Relaxed crystal structures

Ca2GaSi3 (Imm2), relaxed in r2SCAN:
{"group": "Imm2", "cell": {"a": 4.179, "b": 4.244, "c": 13.978}, "sites": [["Ca", "2a", 0, 0, 0], ["Ca", "2b", 0, 0.5, 0.245], ["Ga", "2a", 0, 0, 0.4144], ["Si", "2a", 0, 0, 0.5838], ["Si", "2b", 0, 0.5, 0.663], ["Si", "2b", 0, 0.5, 0.8277]]}

CaGa2Si2 (P-3m1), relaxed in r2SCAN:
{"group": "P-3m1", "cell": {"a": 4.115, "c": 7.126}, "sites": [["Ca", "1a", 0, 0, 0], ["Ga", "2d", "1/3", "2/3", 0.6421], ["Si", "2d", "1/3", "2/3", 0.2681]]}

CaGa3Si (I4mm), relaxed in r2SCAN:
{"group": "I4mm", "cell": {"a": 4.452, "c": 9.938}, "sites": [["Ca", "2a", 0, 0, 0], ["Ga", "4b", 0, 0.5, 0.2539], ["Si", "2a", 0, 0, 0.3787], ["Ga", "2a", 0, 0, 0.6214]]}

NaGa3Si (I4mm), no spin, relaxed in r2SCAN:
{"group": "I4mm", "cell": {"a": 4.323, "c": 10.42}, "sites": [["Na", "2a", 0, 0, 0], ["Ga", "4b", 0, 0.5, 0.2497], ["Si", "2a", 0, 0, 0.3831], ["Ga", "2a", 0, 0, 0.6134]]}

LaGa6 (P4/nbm), no spin, relaxed in r2SCAN:
{"group": "P4/nbm", "origin": 1, "cell": {"a": 6.087, "c": 7.685}, "sites": [["La", "2c", 0, 0.5, 0], ["Ga", "4g", 0, 0, 0.161], ["Ga", "8m", 0.2303, 0.7303, 0.3423]]}

Ca5Ga19Si (I4), relaxed in r2SCAN:
{"group": "I4", "cell": {"a": 9.715, "c": 10.492}, "sites": [["Ca", "2a", 0, 0, 0], ["Ca", "8c", 0.4014, 0.8005, -0.0022], ["Si", "2a", 0, 0, 0.38], ["Ga", "2a", 0, 0, 0.6094], ["Ga", "8c", 0.4008, 0.7973, 0.3833], ["Ga", "8c", 0.4013, 0.7984, 0.6161], ["Ga", "8c", 0.2002, 0.8994, 0.2515], ["Ga", "8c", 0.4007, 0.3007, 0.2459], ["Ga", "4b", 0, 0.5, 0.2501]]}
